Relaxed structures from a DFT study of interstitial Li at the 90° Shockley partial in Ge (Fd-3m)

They can include metastable forms and reference structures, such as a clean host or a free molecule. Learned potentials proposed many of the starting structures, and made any amorphous part.

The defect in the dipole's cell (Ge576Li, charge -1), relaxed in r2SCAN:
577
Lattice="19.6782 -19.7375 0.0104 21.9969 19.7375 -0.0297 0 0 16.0607" pbc="T T T"
Ge 20.512 -16.855 0.018
Ge 22.792 -16.017 0.015
Ge 15.738 -13.561 0.019
Ge 22.697 -13.56 0.013
Ge 18.056 -12.733 0.02
Ge 24.975 -12.694 0.009
Ge 11.01 -10.293 0.015
Ge 18.021 -10.266 0.015
Ge 24.946 -10.252 0.006
Ge 20.343 -9.449 0.013
Ge 20.371 -6.987 0.011
Ge 27.263 -6.997 -0.002
Ge 15.728 -6.155 0.004
Ge 22.695 -6.164 0.008
Ge 29.57 -6.197 0.02
Ge 8.613 -6.141 0.002
Ge 29.601 -3.753 0.028
Ge 15.83 -3.686 0.002
Ge 22.799 -3.703 0.007
Ge 3.828 -2.877 0.013
Ge 18.202 -2.877 0.003
Ge 25.13 -2.88 -0.002
Ge 18.521 -0.425 0.005
Ge 1.134 0.416 0.031
Ge 35.532 2.822 0.006
Ge 7.675 2.918 -0.008
Ge 21.152 2.871 -0.008
Ge 14.359 3.019 0.009
Ge 30.611 3.593 0.009
Ge 23.497 3.703 -0.009
Ge 37.832 3.712 0.003
Ge 16.662 3.764 -0.004
Ge 30.651 6.095 0.011
Ge 16.723 6.2 0
Ge 23.612 6.164 -0.01
Ge 33.001 6.938 -0.008
Ge 19.028 7.006 -0.009
Ge 25.953 6.975 -0.007
Ge 25.984 9.445 -0.012
Ge 12.159 9.456 -0.016
Ge 19.048 9.454 -0.005
Ge 14.458 10.253 0.02
Ge 21.351 10.28 -0.014
Ge 28.315 10.265 0
Ge 21.317 12.737 -0.016
Ge 28.291 12.743 -0.016
Ge 16.718 13.509 -0.016
Ge 23.621 13.563 -0.019
Ge 23.523 16.024 -0.019
Ge 18.893 16.833 -0.015
Ge 3.499 -0.414 0.079
Ge 7.95 0.452 0.065
Ge 14.432 12.684 0.056
Ge 31.912 -2.992 0.156
Ge 13.926 0.641 0.267
Ge 32.462 -0.645 0.676
Ge 11.605 0.649 1.295
Ge 34.784 -0.623 1.732
Ge 11.044 3.001 1.834
Ge 12.196 -6.078 1.942
Ge 12.233 -3.575 1.866
Ge 24.333 0.408 1.936
Ge 8.718 7.067 1.935
Ge 17.059 -16.854 2.021
Ge 19.35 -16.012 2.028
Ge 19.237 -13.556 2.024
Ge 26.126 -13.526 2
Ge 14.511 -12.784 2.026
Ge 21.539 -12.732 2.02
Ge 14.505 -10.289 2.012
Ge 21.501 -10.276 2.016
Ge 28.376 -10.249 1.983
Ge 16.842 -9.457 2.025
Ge 30.69 -9.496 2.001
Ge 9.839 -9.433 2.023
Ge 23.803 -9.443 2.017
Ge 30.68 -7.078 2.01
Ge 16.875 -6.978 2.023
Ge 23.825 -6.994 2.015
Ge 9.844 -6.925 2.006
Ge 19.219 -6.166 2.021
Ge 26.134 -6.179 2.008
Ge 5.032 -3.687 2.026
Ge 19.324 -3.7 2.021
Ge 26.219 -3.728 2.008
Ge 35.213 -3.015 2.014
Ge 21.671 -2.873 2.012
Ge 28.53 -2.935 2.048
Ge 7.352 -2.826 2.037
Ge 14.675 -2.812 1.989
Ge 28.745 -0.476 1.97
Ge 21.963 -0.419 1.987
Ge 17.493 0.426 2.035
Ge 39.381 0.421 1.981
Ge 4.269 2.887 2.014
Ge 17.721 2.882 2.008
Ge 24.654 2.86 1.986
Ge 34.185 3.548 2.004
Ge 27.047 3.648 1.985
Ge 20.042 3.706 2.004
Ge 6.513 3.77 1.979
Ge 13.273 3.898 1.991
Ge 27.129 6.129 1.99
Ge 34.166 6.072 2.003
Ge 20.149 6.163 1.999
Ge 13.3 6.303 2.006
Ge 29.488 6.927 2.035
Ge 15.61 7.034 2.008
Ge 22.468 6.995 1.997
Ge 29.508 9.432 2.004
Ge 15.612 9.461 2.022
Ge 22.501 9.457 1.996
Ge 17.904 10.28 2.003
Ge 24.822 10.28 1.995
Ge 17.866 12.723 2.002
Ge 24.797 12.747 1.992
Ge 20.154 13.552 1.994
Ge 27.116 13.582 1.994
Ge 20.055 16.002 1.986
Ge 22.332 16.845 1.989
Ge 22.027 19.307 2.002
Ge 32.969 -6.286 2.102
Ge 15.181 -0.384 2.078
Ge 4.673 0.437 2.084
Ge 31.679 2.78 2.093
Ge 32.952 -3.863 2.16
Ge 7.086 -0.354 2.19
Ge 31.031 0.345 2.382
Ge 11.746 -0.357 3.598
Ge 35.839 0.345 3.85
Li 33.245 1.161 3.818
Ge 11.127 -2.762 3.904
Ge 38.237 -0.456 3.946
Ge 9.89 3.855 3.857
Ge 9.874 6.277 3.918
Ge 20.519 -16.85 4.036
Ge 22.797 -16.009 4.033
Ge 15.732 -13.571 4.028
Ge 22.692 -13.559 4.027
Ge 18.054 -12.746 4.031
Ge 24.979 -12.728 4.019
Ge 11.008 -10.295 4.026
Ge 18.022 -10.279 4.026
Ge 24.938 -10.285 4.019
Ge 20.343 -9.459 4.025
Ge 27.23 -9.468 3.999
Ge 13.336 -9.424 4.013
Ge 20.372 -6.998 4.022
Ge 27.229 -7.042 4.013
Ge 13.351 -6.921 3.982
Ge 29.54 -6.313 4.016
Ge 22.691 -6.168 4.022
Ge 8.68 -6.055 4.024
Ge 15.712 -6.127 4.029
Ge 29.564 -3.909 4.032
Ge 36.33 -3.773 4.044
Ge 22.792 -3.712 4.016
Ge 15.787 -3.646 4.033
Ge 8.669 -3.534 4.014
Ge 3.799 -2.884 4.025
Ge 18.181 -2.862 4.032
Ge 25.113 -2.89 4.013
Ge 3.479 -0.421 4.032
Ge 25.331 -0.434 3.986
Ge 1.152 0.426 4.013
Ge 20.871 0.416 4.032
Ge 27.638 0.386 3.952
Ge 28.154 2.81 4.027
Ge 14.298 2.91 3.973
Ge 21.165 2.87 4.007
Ge 35.532 2.851 3.993
Ge 7.625 3.016 4.012
Ge 16.609 3.714 4.011
Ge 23.513 3.699 3.998
Ge 37.853 3.699 4.001
Ge 16.702 6.167 4.013
Ge 23.623 6.165 3.999
Ge 32.998 6.935 4.019
Ge 19.011 6.985 4.005
Ge 25.967 6.98 3.997
Ge 12.161 7.071 4.011
Ge 19.038 9.436 4.005
Ge 12.152 9.489 4.02
Ge 26.003 9.459 3.996
Ge 14.466 10.243 4.038
Ge 21.341 10.271 4.005
Ge 28.34 10.296 4.007
Ge 21.308 12.727 4.002
Ge 28.338 12.791 3.994
Ge 16.718 13.52 4.021
Ge 23.61 13.553 3.998
Ge 23.504 16.01 3.996
Ge 18.905 16.828 4
Ge 18.5 -0.41 4.082
Ge 14.037 0.45 4.055
Ge 30.648 6.089 4.072
Ge 14.448 12.664 4.076
Ge 31.796 -3.017 4.183
Ge 30.591 3.585 4.155
Ge 8.052 0.628 4.295
Ge 31.208 -0.675 4.731
Ge 10.363 0.639 5.333
Ge 28.889 -0.643 5.76
Ge 10.925 2.981 5.863
Ge 19.333 -16.024 6.045
Ge 19.228 -13.564 6.043
Ge 26.124 -13.511 6.04
Ge 14.556 -12.738 6.039
Ge 21.532 -12.74 6.038
Ge 14.527 -10.26 6.018
Ge 21.493 -10.283 6.035
Ge 28.383 -10.26 6.002
Ge 23.796 -9.457 6.027
Ge 30.683 -9.464 6.037
Ge 9.837 -9.44 6.036
Ge 16.86 -9.445 6.032
Ge 16.888 -6.975 6.025
Ge 23.813 -7.01 6.029
Ge 30.676 -7.044 6.048
Ge 9.844 -6.934 6.027
Ge 19.229 -6.166 6.029
Ge 26.119 -6.206 6.022
Ge 12.191 -6.087 6.006
Ge 26.174 -3.77 6.025
Ge 5.016 -3.708 6.019
Ge 19.338 -3.706 6.026
Ge 12.218 -3.585 5.976
Ge 28.479 -3.027 6.013
Ge 21.683 -2.875 6.027
Ge 35.169 -2.928 6.032
Ge 7.318 -2.822 6.012
Ge 34.902 -0.46 5.967
Ge 21.979 -0.424 6.034
Ge 24.309 0.422 6.017
Ge 39.365 0.414 5.964
Ge 4.274 2.898 6.029
Ge 17.706 2.874 6.02
Ge 24.633 2.873 6.015
Ge 13.235 3.742 5.991
Ge 20.037 3.699 6.012
Ge 27.004 3.686 6.017
Ge 34.326 3.673 6.046
Ge 6.523 3.792 6.041
Ge 13.269 6.187 6.001
Ge 20.145 6.16 6.012
Ge 27.113 6.155 6.015
Ge 34.232 6.151 6.02
Ge 8.733 7.046 5.954
Ge 15.576 6.989 6.022
Ge 22.469 6.985 6.009
Ge 29.466 6.965 6.049
Ge 15.595 9.429 6.041
Ge 22.501 9.447 6.008
Ge 29.499 9.453 6.021
Ge 17.896 10.247 6.014
Ge 24.822 10.267 6.006
Ge 17.87 12.689 6.013
Ge 24.792 12.733 6.002
Ge 20.15 13.552 6.01
Ge 27.108 13.565 6.001
Ge 20.06 16.009 6.014
Ge 22.34 16.85 6.006
Ge 22.05 19.316 5.987
Ge 17.032 -16.861 6.052
Ge 32.975 -6.271 6.089
Ge 32.951 -3.849 6.146
Ge 14.63 -2.813 6.066
Ge 6.806 -0.385 6.123
Ge 4.503 0.432 6.066
Ge 17.32 0.43 6.091
Ge 31.993 2.806 6.149
Ge 14.895 -0.346 6.194
Ge 32.599 0.372 6.473
Ge 10.227 -0.388 7.609
Ge 10.849 -2.799 7.91
Ge 27.936 0.347 7.867
Ge 36.038 0.388 7.941
Ge 9.891 3.842 7.905
Ge 22.792 -16.017 8.046
Ge 22.697 -13.559 8.044
Ge 24.975 -12.693 8.04
Ge 11.009 -10.292 8.045
Ge 18.022 -10.266 8.046
Ge 24.946 -10.252 8.037
Ge 13.345 -9.449 8.028
Ge 20.344 -9.449 8.044
Ge 27.247 -9.435 8.011
Ge 13.375 -6.962 7.999
Ge 20.372 -6.986 8.042
Ge 27.264 -6.997 8.029
Ge 15.728 -6.155 8.035
Ge 22.696 -6.163 8.039
Ge 8.613 -6.141 8.033
Ge 36.323 -3.798 8.015
Ge 8.526 -3.664 8.021
Ge 15.83 -3.686 8.032
Ge 22.8 -3.702 8.039
Ge 3.828 -2.877 8.044
Ge 18.201 -2.877 8.034
Ge 25.131 -2.878 8.031
Ge 18.52 -0.425 8.036
Ge 25.511 -0.434 7.961
Ge 38.341 -0.439 7.995
Ge 20.852 0.42 8.019
Ge 28.205 2.814 7.984
Ge 7.674 2.918 8.023
Ge 21.152 2.871 8.023
Ge 14.359 3.019 8.04
Ge 23.497 3.703 8.024
Ge 37.834 3.712 8.041
Ge 16.662 3.765 8.027
Ge 30.653 6.092 8.041
Ge 16.722 6.201 8.03
Ge 23.612 6.164 8.021
Ge 9.866 6.263 7.962
Ge 33.001 6.939 8.029
Ge 12.165 7.036 8.004
Ge 19.028 7.006 8.022
Ge 25.953 6.975 8.025
Ge 25.984 9.445 8.02
Ge 12.159 9.456 8.015
Ge 19.048 9.454 8.025
Ge 14.458 10.253 8.05
Ge 21.351 10.281 8.017
Ge 28.316 10.265 8.031
Ge 21.317 12.737 8.017
Ge 28.29 12.742 8.015
Ge 16.719 13.505 8.012
Ge 23.62 13.563 8.012
Ge 23.523 16.024 8.014
Ge 18.894 16.833 8.017
Ge 20.513 -16.855 8.053
Ge 15.739 -13.561 8.053
Ge 18.056 -12.733 8.052
Ge 29.57 -6.196 8.051
Ge 29.6 -3.752 8.063
Ge 3.499 -0.414 8.111
Ge 1.134 0.416 8.068
Ge 7.95 0.452 8.096
Ge 35.533 2.825 8.052
Ge 30.613 3.59 8.084
Ge 14.432 12.685 8.087
Ge 31.913 -3 8.19
Ge 13.926 0.642 8.298
Ge 32.483 -0.67 8.747
Ge 11.606 0.65 9.325
Ge 34.798 -0.634 9.769
Ge 12.233 -3.575 9.897
Ge 11.044 3.001 9.864
Ge 26.126 -13.526 10.031
Ge 14.505 -10.291 10.043
Ge 21.502 -10.275 10.047
Ge 28.377 -10.25 10.013
Ge 30.69 -9.496 10.031
Ge 23.804 -9.441 10.047
Ge 30.68 -7.078 10.041
Ge 23.828 -6.991 10.046
Ge 9.844 -6.925 10.037
Ge 26.137 -6.173 10.038
Ge 12.196 -6.078 9.973
Ge 26.227 -3.722 10.04
Ge 35.22 -3.024 10.043
Ge 21.672 -2.873 10.043
Ge 14.675 -2.812 10.019
Ge 28.798 -0.459 9.999
Ge 21.964 -0.419 10.019
Ge 24.335 0.409 9.97
Ge 39.368 0.418 10.026
Ge 4.269 2.887 10.046
Ge 17.721 2.882 10.038
Ge 24.656 2.861 10.017
Ge 34.175 3.54 10.045
Ge 27.05 3.648 10.019
Ge 20.042 3.707 10.035
Ge 6.513 3.77 10.009
Ge 13.273 3.898 10.021
Ge 27.13 6.129 10.021
Ge 34.168 6.06 10.03
Ge 20.149 6.164 10.03
Ge 13.3 6.303 10.036
Ge 15.61 7.035 10.039
Ge 22.468 6.995 10.028
Ge 8.717 7.067 9.966
Ge 29.509 9.43 10.035
Ge 22.501 9.457 10.027
Ge 17.904 10.28 10.033
Ge 24.822 10.28 10.026
Ge 17.866 12.723 10.034
Ge 24.797 12.747 10.023
Ge 20.152 13.555 10.026
Ge 27.116 13.582 10.025
Ge 20.052 16.005 10.023
Ge 22.329 16.846 10.021
Ge 22.017 19.307 10.034
Ge 17.054 -16.856 10.063
Ge 19.346 -16.014 10.061
Ge 19.236 -13.557 10.056
Ge 14.509 -12.786 10.059
Ge 21.538 -12.732 10.05
Ge 16.842 -9.457 10.056
Ge 9.839 -9.433 10.055
Ge 16.874 -6.978 10.054
Ge 32.969 -6.287 10.134
Ge 19.218 -6.166 10.052
Ge 5.031 -3.687 10.057
Ge 19.324 -3.7 10.051
Ge 28.538 -2.918 10.08
Ge 7.352 -2.826 10.068
Ge 15.18 -0.384 10.108
Ge 4.673 0.437 10.116
Ge 17.492 0.426 10.066
Ge 31.719 2.759 10.144
Ge 29.491 6.926 10.066
Ge 15.612 9.462 10.052
Ge 32.956 -3.865 10.197
Ge 7.086 -0.355 10.221
Ge 31.085 0.359 10.454
Ge 11.746 -0.357 11.628
Ge 11.127 -2.762 11.935
Ge 35.765 0.354 11.872
Ge 9.89 3.854 11.887
Ge 9.874 6.277 11.949
Ge 24.979 -12.728 12.049
Ge 24.938 -10.285 12.049
Ge 27.231 -9.467 12.029
Ge 13.335 -9.425 12.043
Ge 27.231 -7.041 12.042
Ge 13.351 -6.922 12.013
Ge 29.541 -6.31 12.046
Ge 22.795 -3.711 12.046
Ge 8.67 -3.535 12.044
Ge 25.115 -2.887 12.042
Ge 25.345 -0.432 12.015
Ge 38.176 -0.442 11.975
Ge 1.148 0.425 12.043
Ge 27.656 0.381 11.974
Ge 35.497 2.826 12.018
Ge 14.298 2.91 12.003
Ge 21.166 2.87 12.037
Ge 7.625 3.016 12.042
Ge 16.608 3.715 12.041
Ge 23.513 3.698 12.028
Ge 37.817 3.688 12.03
Ge 16.702 6.167 12.043
Ge 23.623 6.165 12.029
Ge 33 6.93 12.046
Ge 19.011 6.987 12.036
Ge 25.967 6.979 12.027
Ge 12.161 7.071 12.041
Ge 19.038 9.438 12.036
Ge 26.003 9.459 12.026
Ge 21.34 10.272 12.036
Ge 28.34 10.295 12.037
Ge 21.307 12.728 12.033
Ge 28.338 12.79 12.025
Ge 23.609 13.554 12.029
Ge 23.502 16.011 12.026
Ge 18.899 16.846 12.03
Ge 20.518 -16.85 12.067
Ge 22.796 -16.01 12.064
Ge 15.731 -13.581 12.058
Ge 22.692 -13.559 12.057
Ge 18.05 -12.748 12.061
Ge 11.008 -10.3 12.056
Ge 18.021 -10.281 12.056
Ge 20.342 -9.46 12.055
Ge 20.373 -6.998 12.052
Ge 22.691 -6.167 12.051
Ge 8.68 -6.056 12.055
Ge 15.711 -6.128 12.059
Ge 29.568 -3.905 12.06
Ge 36.334 -3.776 12.077
Ge 15.787 -3.647 12.063
Ge 3.798 -2.884 12.055
Ge 18.18 -2.862 12.062
Ge 3.475 -0.421 12.063
Ge 18.5 -0.41 12.113
Ge 20.871 0.416 12.062
Ge 14.037 0.45 12.086
Ge 28.165 2.809 12.058
Ge 30.649 6.082 12.102
Ge 12.152 9.489 12.051
Ge 14.465 10.242 12.069
Ge 14.448 12.663 12.107
Ge 16.717 13.52 12.053
Ge 31.798 -3.008 12.217
Ge 30.603 3.579 12.177
Ge 8.053 0.628 12.325
Ge 31.237 -0.656 12.753
Ge 10.364 0.639 13.363
Ge 28.915 -0.648 13.781
Ge 10.925 2.98 13.894
Ge 14.527 -10.261 14.047
Ge 28.384 -10.26 14.032
Ge 12.191 -6.087 14.037
Ge 5.016 -3.708 14.049
Ge 12.218 -3.585 14.006
Ge 28.479 -3.025 14.04
Ge 7.317 -2.822 14.042
Ge 34.895 -0.459 13.992
Ge 24.313 0.422 14.042
Ge 39.35 0.411 13.98
Ge 24.635 2.873 14.045
Ge 13.235 3.742 14.021
Ge 20.037 3.699 14.042
Ge 27.007 3.684 14.043
Ge 34.233 6.144 14.048
Ge 13.269 6.187 14.032
Ge 20.145 6.16 14.042
Ge 27.114 6.154 14.045
Ge 8.733 7.046 13.985
Ge 22.469 6.984 14.038
Ge 22.501 9.447 14.038
Ge 17.895 10.248 14.046
Ge 24.822 10.267 14.036
Ge 17.869 12.691 14.045
Ge 24.792 12.733 14.032
Ge 20.148 13.555 14.04
Ge 27.108 13.565 14.031
Ge 20.057 16.013 14.039
Ge 22.337 16.851 14.036
Ge 22.038 19.317 14.015
Ge 17.024 -16.862 14.071
Ge 19.326 -16.027 14.073
Ge 19.226 -13.566 14.072
Ge 26.124 -13.511 14.07
Ge 14.555 -12.739 14.066
Ge 21.53 -12.741 14.068
Ge 21.492 -10.284 14.065
Ge 23.795 -9.458 14.057
Ge 30.683 -9.463 14.067
Ge 9.837 -9.442 14.065
Ge 16.859 -9.445 14.062
Ge 16.887 -6.976 14.055
Ge 23.812 -7.01 14.059
Ge 30.676 -7.043 14.078
Ge 9.844 -6.936 14.057
Ge 32.975 -6.269 14.12
Ge 19.229 -6.166 14.059
Ge 26.118 -6.206 14.051
Ge 26.176 -3.771 14.053
Ge 19.338 -3.706 14.055
Ge 21.683 -2.875 14.056
Ge 35.169 -2.924 14.062
Ge 14.629 -2.814 14.096
Ge 21.981 -0.424 14.062
Ge 4.503 0.432 14.094
Ge 17.32 0.43 14.121
Ge 4.275 2.898 14.059
Ge 17.706 2.874 14.05
Ge 34.32 3.668 14.061
Ge 6.523 3.792 14.071
Ge 15.576 6.989 14.053
Ge 29.466 6.964 14.076
Ge 15.595 9.428 14.072
Ge 29.499 9.452 14.051
Ge 32.952 -3.847 14.176
Ge 6.806 -0.385 14.153
Ge 14.895 -0.346 14.224
Ge 31.999 2.796 14.155
Ge 32.62 0.389 14.464
Ge 10.227 -0.388 15.639
Ge 10.849 -2.799 15.94
Ge 27.937 0.342 15.879
Ge 9.892 3.841 15.935
Ge 27.247 -9.436 16.041
Ge 13.375 -6.962 16.029
Ge 36.32 -3.793 16.046
Ge 25.511 -0.436 15.988
Ge 38.339 -0.439 16.02
Ge 20.853 0.42 16.047
Ge 36.037 0.387 15.964
Ge 28.202 2.811 16.014
Ge 9.866 6.263 15.992
Ge 12.165 7.036 16.035
Ge 13.345 -9.449 16.058
Ge 8.527 -3.664 16.051
